Relaxed structures from a DFT study of Ruddlesden-Popper Sr2TiO4; (001) film clamped to the lattice of SrMoO3

They can include metastable forms, forms that only their symmetry keeps from distorting, and reference structures, such as a clean host or a free molecule. Many lattices were held, and may come from another functional. Learned potentials proposed many of the starting structures, and made any amorphous part.

A crystal, started in the Ruddlesden–Popper n = 1 structure (Sr2TiO4), relaxed in PBEsol while clamped as a (001) film:
{"group": "Fmm2", "cell": {"a": 5.588, "b": 12.331, "c": 5.588}, "sites": [["O", "8c", 0, 0.1587, 0.999], ["O", "8d", 0.2482, 0, 0.2542], ["Sr", "8c", 0, 0.1439, 0.511], ["Ti", "4a", 0, 0, 0.0135]]}

A crystal, started in the Ruddlesden–Popper n = 1 structure (Sr2TiO4), relaxed in r2SCAN+rVV10 while clamped as a (001) film:
{"group": "Fmm2", "cell": {"a": 5.602, "b": 12.38, "c": 5.602}, "sites": [["O", "8c", 0, 0.1583, 0.0019], ["O", "8d", 0.2488, 0, 0.2545], ["Sr", "8c", 0, 0.144, 0.5089], ["Ti", "4a", 0, 0, 0.0112]]}

A crystal, started in the Ruddlesden–Popper n = 1 structure (Sr2TiO4), relaxed in LDA while clamped as a (001) film:
{"group": "Fmm2", "cell": {"a": 5.542, "b": 12.205, "c": 5.542}, "sites": [["O", "8c", 0, 0.1591, 0.0031], ["O", "8d", 0.2493, 0, 0.2556], ["Sr", "8c", 0, 0.1436, 0.5079], ["Ti", "4a", 0, 0, 0.0087]]}
